Relaxed structures: Fm-3m Pt(111) on R-3m Bi4Se3(0001)

7 cells of Pt(111) on 3 of Bi4Se3(0001), with [2-31] along [10-10]; the film is strained by +0.6% and +0.6% in the plane and −0.6% along its normal. The learned potential PET-MAD placed the film on the substrate, for up to three pairs of terminations. DFT then relaxed up to 6 Å on each side of the interface, with the rest of the substrate held and the rest of the film rigid, and the same atoms of each slab alone.

The interface (Bi12Pt42Se9), relaxed in r2SCAN+rVV10:
63
Lattice="0 7.4042 0 -6.4122 -3.7021 0 0 0 38.4" pbc="T T F"
Se -6.411 -3.698 6.83
Se -4.273 0.004 6.83
Se -2.136 3.706 6.83
Bi -6.409 -1.229 8.293
Bi -2.134 -1.229 8.293
Bi -4.272 2.473 8.293
Se -4.272 -2.465 10.188
Se -6.41 1.237 10.188
Se -2.135 1.237 10.188
Bi -4.275 0 12.01
Bi 0 0 12.01
Bi -2.137 3.702 12.01
Se -4.258 2.48 13.544
Se -0.016 2.473 13.542
Se -2.132 6.15 13.543
Bi -4.405 -2.41 16.074
Bi -2.159 1.088 16.074
Bi -6.307 1.284 16.07
Bi -2.148 3.689 17.596
Bi -4.287 -0.017 18.017
Bi -0.01 7.388 18.013
Pt -3.974 -1.627 20.299
Pt -5.84 0.524 20.296
Pt -3.048 1.062 20.299
Pt -0.318 1.596 20.307
Pt -4.88 3.15 20.309
Pt -2.15 3.69 20.257
Pt -1.252 6.326 20.308
Pt -5.512 -1.08 22.599
Pt -2.765 -0.538 22.602
Pt -4.609 1.569 22.6
Pt -1.858 2.101 22.582
Pt -3.679 4.218 22.585
Pt -0.934 4.739 22.581
Pt -0.019 7.389 22.607
Pt -5.201 -2.665 24.838
Pt -4.295 -0.016 24.835
Pt -1.547 0.522 24.838
Pt -6.133 2.094 24.838
Pt -3.381 2.629 24.827
Pt -0.631 3.153 24.825
Pt -2.457 5.274 24.826
Pt -3.994 -1.606 27.056
Pt -5.826 0.509 27.056
Pt -3.078 1.038 27.056
Pt -0.33 1.567 27.056
Pt -4.91 3.154 27.056
Pt -2.162 3.683 27.056
Pt -1.246 6.327 27.056
Pt -5.523 -1.078 29.29
Pt -2.775 -0.549 29.29
Pt -4.607 1.566 29.29
Pt -1.859 2.095 29.29
Pt -3.691 4.21 29.29
Pt -0.943 4.739 29.29
Pt -0.027 7.384 29.29
Pt -5.223 -2.665 31.563
Pt -4.307 -0.02 31.563
Pt -1.559 0.508 31.563
Pt -6.139 2.095 31.563
Pt -3.391 2.624 31.563
Pt -0.642 3.153 31.563
Pt -2.475 5.268 31.563

The strained slab of Fm-3m Pt(111) alone (Pt42), relaxed in r2SCAN+rVV10:
42
Lattice="0 7.4042 0 -6.4122 -3.7021 0 0 0 25.6" pbc="T T F"
Pt -3.986 -1.597 7.177
Pt -5.819 0.518 7.177
Pt -3.071 1.047 7.177
Pt -0.322 1.576 7.177
Pt -4.903 3.163 7.177
Pt -2.155 3.692 7.177
Pt -1.238 6.336 7.177
Pt -5.513 -1.072 9.45
Pt -2.764 -0.543 9.45
Pt -4.597 1.573 9.45
Pt -1.848 2.102 9.45
Pt -3.68 4.217 9.45
Pt -0.932 4.746 9.45
Pt -0.016 7.39 9.45
Pt -5.207 -2.659 11.684
Pt -4.291 -0.014 11.684
Pt -1.542 0.515 11.684
Pt -6.123 2.101 11.684
Pt -3.374 2.63 11.684
Pt -0.626 3.159 11.684
Pt -2.458 5.275 11.684
Pt -3.983 -1.601 13.916
Pt -5.815 0.515 13.916
Pt -3.067 1.044 13.916
Pt -0.319 1.573 13.916
Pt -4.899 3.159 13.916
Pt -2.151 3.688 13.916
Pt -1.235 6.332 13.916
Pt -5.512 -1.073 16.15
Pt -2.764 -0.544 16.15
Pt -4.596 1.572 16.15
Pt -1.848 2.1 16.15
Pt -3.68 4.216 16.15
Pt -0.932 4.745 16.15
Pt -0.016 7.389 16.15
Pt -5.212 -2.659 18.423
Pt -4.296 -0.015 18.423
Pt -1.548 0.514 18.423
Pt -6.128 2.101 18.423
Pt -3.38 2.629 18.423
Pt -0.631 3.158 18.423
Pt -2.464 5.274 18.423

The interface (Bi12Pt42Se9), relaxed in r2SCAN+rVV10:
63
Lattice="0 7.4042 0 -6.4122 -3.7021 0 0 0 38.4" pbc="T T F"
Bi -4.274 -2.468 6.975
Bi -2.137 1.234 6.975
Bi 0.001 4.936 6.975
Bi -4.273 0 8.723
Bi -6.41 3.702 8.723
Bi -2.136 3.702 8.723
Se -6.411 -1.233 11.319
Se -2.136 -1.233 11.319
Se -4.273 2.469 11.319
Bi -4.275 -2.468 12.821
Bi -2.137 1.234 12.821
Bi 0 4.936 12.821
Se -4.341 -0.03 14.669
Se -6.357 3.661 14.669
Se -2.128 3.776 14.67
Bi -6.405 -1.324 16.526
Bi -2.225 -1.197 16.527
Bi -4.206 2.527 16.515
Se -0.001 4.939 17.767
Se -2.147 1.239 18.24
Se -4.277 4.932 18.199
Pt -0.004 4.939 20.143
Pt -4.564 -0.866 20.233
Pt -1.83 -0.401 20.18
Pt -3.716 1.786 20.185
Pt -0.88 2.327 20.177
Pt -5.523 3.896 20.232
Pt -2.752 4.389 20.235
Pt -4.287 -2.467 22.541
Pt -6.144 -0.356 22.456
Pt -3.372 0.17 22.497
Pt -0.62 0.71 22.498
Pt -5.19 2.277 22.456
Pt -2.461 2.822 22.499
Pt -1.533 5.487 22.459
Pt -5.823 -1.923 24.738
Pt -3.051 -1.414 24.739
Pt -4.906 0.698 24.711
Pt -2.153 1.233 24.721
Pt -3.997 3.336 24.739
Pt -1.24 3.886 24.712
Pt -0.31 6.522 24.713
Pt -4.6 -0.884 26.95
Pt -1.852 -0.355 26.95
Pt -3.684 1.76 26.95
Pt -0.936 2.289 26.95
Pt -5.516 3.876 26.95
Pt -2.768 4.405 26.95
Pt -0.02 4.933 26.95
Pt -4.297 -2.472 29.184
Pt -6.129 -0.356 29.184
Pt -3.381 0.173 29.184
Pt -0.633 0.702 29.184
Pt -5.213 2.288 29.184
Pt -2.465 2.817 29.184
Pt -1.549 5.461 29.184
Pt -5.828 -1.943 31.457
Pt -3.08 -1.414 31.457
Pt -4.912 0.702 31.457
Pt -2.164 1.23 31.457
Pt -3.996 3.346 31.457
Pt -1.248 3.875 31.457
Pt -0.332 6.519 31.457
